Relaxed point defects in CsAuSiSe3 (C2/m)

Each is one defect in a periodic cell, named by the atoms that it adds and removes. Nearby atoms may have rearranged, and its site needn't be the most stable one. Unless it was free, the lattice is the bulk crystal's, which may come from another functional.

Au in place of one Se atom (Au9Cs8Se23Si8, charge -1), relaxed in r2SCAN+rVV10:
48
Lattice="2.8024 7.5202 -7.4496 2.8024 -7.5202 -7.4496 -10.5918 0 -7.4334" pbc="T T T"
Si -0.964 -0.047 -17.807
Se -1.94 -1.996 -17.185
Se 1.278 -0.011 -17.236
Se -1.98 1.886 -17.237
Se -5.456 -3.79 -17.043
Se -5.374 3.835 -16.819
Cs -5.15 0.027 -16.636
Au -1.119 1.88 -14.968
Au -1.061 -1.948 -14.931
Au -7.786 5.826 -14.803
Au -7.75 -1.921 -14.699
Cs -3.929 -3.825 -13.253
Cs -3.879 3.76 -13.176
Cs 2.945 0.092 -12.978
Au -6.951 -5.699 -12.819
Se -0.197 -1.945 -12.669
Se -3.463 -0.076 -12.696
Se -0.272 1.954 -12.694
Se -6.997 1.909 -12.532
Se -6.987 5.825 -12.5
Se -6.877 -1.73 -12.447
Si -1.225 -0.014 -12.109
Si -7.962 3.86 -11.909
Si -7.646 -3.806 -11.719
Si -3.693 -0.053 -10.38
Si 2.899 -3.822 -10.252
Si 3.059 3.78 -10.183
Se 1.855 -5.777 -9.949
Se -4.647 -2.009 -9.754
Se -1.457 -0.027 -9.792
Se -4.677 1.909 -9.843
Se 2.02 1.824 -9.662
Se 1.986 5.7 -9.662
Se 1.944 -1.89 -9.527
Cs -1.199 -3.801 -9.391
Cs -7.76 -0.015 -9.309
Cs -1.147 3.751 -9.332
Au 2.876 -6.353 -7.724
Au -3.853 -1.942 -7.474
Au -3.924 1.877 -7.548
Au 2.762 1.932 -7.36
Cs 0.153 -0.005 -5.559
Se -3.118 1.941 -5.276
Se -3.061 -1.95 -5.189
Se -6.341 -0.025 -5.228
Se 0.411 3.889 -5.113
Se 0.65 -3.777 -5.001
Si -4.087 -0.004 -4.653

Au in place of one Se atom (Au9Cs8Se23Si8, charge -3), loosely relaxed in r2SCAN+rVV10:
48
Lattice="2.8024 7.5202 -7.4496 2.8024 -7.5202 -7.4496 -10.5918 0 -7.4334" pbc="T T T"
Si -1.142 -0.077 -17.796
Se -5.425 -3.652 -17.332
Se 1.169 -0.012 -17.283
Se -5.432 3.851 -17.148
Se -2.003 -2.048 -16.89
Cs -5.085 -0.041 -16.852
Se -2.01 1.934 -16.943
Au -7.778 -5.657 -14.865
Au -7.739 1.838 -14.938
Au -7.487 5.8 -14.924
Au -1.102 -2.126 -14.669
Au -1.04 1.948 -14.747
Cs 2.964 -0.174 -13.145
Cs -3.712 3.602 -13.086
Cs -3.827 -3.944 -12.96
Se -6.068 6.171 -12.985
Se -6.982 2.034 -12.67
Se -7.027 -5.636 -12.559
Se -6.985 -1.723 -12.606
Se -3.403 -0.053 -12.565
Se -0.145 1.889 -12.494
Se -0.219 -1.998 -12.412
Si -8.012 4.169 -12.404
Si -7.99 -3.663 -12.012
Si -1.175 -0.035 -11.907
Si 2.964 -3.797 -10.445
Si -3.703 -0.022 -10.256
Si 2.914 3.761 -10.286
Se -4.686 -1.993 -9.753
Se 2.037 1.735 -9.788
Se -4.661 1.962 -9.753
Se 2.016 -5.741 -9.71
Se 1.922 -1.886 -9.712
Se -1.485 -0.007 -9.589
Se 1.85 5.624 -9.594
Cs -1.206 -3.871 -9.271
Cs -1.251 3.805 -9.32
Cs -7.738 0.124 -9.148
Au 2.809 -1.847 -7.464
Au -3.923 -1.994 -7.447
Au -3.868 2.059 -7.45
Cs 0.086 0.028 -5.499
Au -6.581 -0.23 -5.354
Se 0.058 3.633 -5.262
Se 0.354 -3.693 -5.165
Se -3.104 -1.923 -5.175
Se -3.07 1.951 -5.161
Si -4.316 0.038 -4.784

Au in place of one Cs atom (Au9Cs7Se24Si8, charge +2), loosely relaxed in r2SCAN+rVV10:
48
Lattice="2.8024 7.5202 -7.4496 2.8024 -7.5202 -7.4496 -10.5918 0 -7.4334" pbc="T T T"
Au -3.631 0.014 -18.501
Si -0.824 0.004 -17.947
Se -2.2 -1.749 -17.291
Se -2.168 1.786 -17.317
Se 1.282 0.001 -17.143
Se -5.449 -3.641 -17.043
Se -5.46 3.644 -17.031
Au -1.389 -1.503 -15.013
Au -1.389 1.562 -15.026
Au -7.825 -1.994 -14.785
Cs -3.683 -3.735 -13.165
Cs -3.692 3.715 -13.116
Se -0.375 -1.905 -12.838
Se -0.397 1.91 -12.829
Se -6.906 -5.648 -12.673
Se -6.909 5.664 -12.672
Se -6.893 -1.958 -12.556
Se -3.631 -0.022 -12.564
Cs 2.842 -0.005 -12.6
Se -6.911 1.968 -12.579
Si -1.372 -0.007 -12.1
Si -8.051 -3.74 -11.85
Si -8.059 3.749 -11.864
Si 2.886 -3.745 -10.174
Si -3.726 -0.016 -10.244
Si 2.878 3.738 -10.182
Se -1.461 -0.003 -9.789
Se 1.983 -5.789 -9.702
Se 1.969 5.776 -9.701
Se -4.675 -1.977 -9.603
Se 1.797 -1.885 -9.563
Se -4.688 1.934 -9.606
Se 1.785 1.871 -9.586
Cs -7.839 -0.001 -9.376
Cs -1.239 3.808 -9.057
Cs -1.21 -3.807 -9.025
Au 2.674 -6.012 -7.4
Au -3.797 -1.862 -7.353
Au -3.789 1.821 -7.363
Au 2.731 1.997 -7.366
Au 2.678 6.012 -7.405
Cs 0.181 -0.013 -5.677
Se -6.1 -0.009 -5.299
Se 0.358 -3.802 -5.061
Se -2.948 -1.981 -5.084
Se -2.936 1.965 -5.095
Se 0.345 3.788 -5.056
Si -3.88 -0.002 -4.572

Au in place of one Cs atom (Au9Cs7Se24Si8, charge +1, atomic moments summing to 0.8 μB), loosely relaxed in r2SCAN+rVV10:
48
Lattice="2.8024 7.5202 -7.4496 2.8024 -7.5202 -7.4496 -10.5918 0 -7.4334" pbc="T T T"
Au -3.648 0.006 -18.409
Si -0.873 0.004 -17.894
Se -2.1 -1.822 -17.23
Se 1.288 0.001 -17.173
Se -2.062 1.85 -17.236
Se -5.452 -3.659 -17.076
Se -5.462 3.668 -17.063
Au -1.273 -1.623 -14.952
Au -1.252 1.666 -14.952
Cs -3.736 -3.7 -13.154
Cs -3.75 3.681 -13.136
Se -0.316 -1.905 -12.736
Se -0.33 1.92 -12.719
Se -6.907 5.62 -12.66
Se -6.894 -5.616 -12.646
Se -6.957 -1.865 -12.554
Se -3.572 -0.005 -12.575
Cs 2.953 -0.011 -12.57
Se -6.969 1.864 -12.569
Si -1.324 0 -12.047
Si -8.035 -3.721 -11.894
Si -8.042 3.721 -11.909
Si -3.743 -0.009 -10.259
Si 2.891 -3.765 -10.207
Si 2.883 3.753 -10.213
Se 1.971 -5.788 -9.701
Se -4.716 -1.967 -9.655
Se -1.494 0 -9.732
Se -4.721 1.943 -9.653
Se 1.957 5.772 -9.714
Se 1.806 -1.896 -9.593
Se 1.799 1.877 -9.609
Cs -7.868 0.001 -9.321
Cs -1.26 3.817 -9.156
Cs -1.239 -3.815 -9.124
Au 2.712 -5.907 -7.404
Au 2.749 -1.95 -7.37
Au -3.854 -1.888 -7.397
Au -3.84 1.863 -7.402
Au 2.725 1.943 -7.379
Au 2.709 5.902 -7.422
Cs 0.137 -0.013 -5.646
Se -6.18 -0.004 -5.266
Se 0.358 -3.796 -5.089
Se -2.997 -1.968 -5.133
Se -2.991 1.965 -5.134
Se 0.345 3.778 -5.085
Si -3.949 -0.001 -4.594
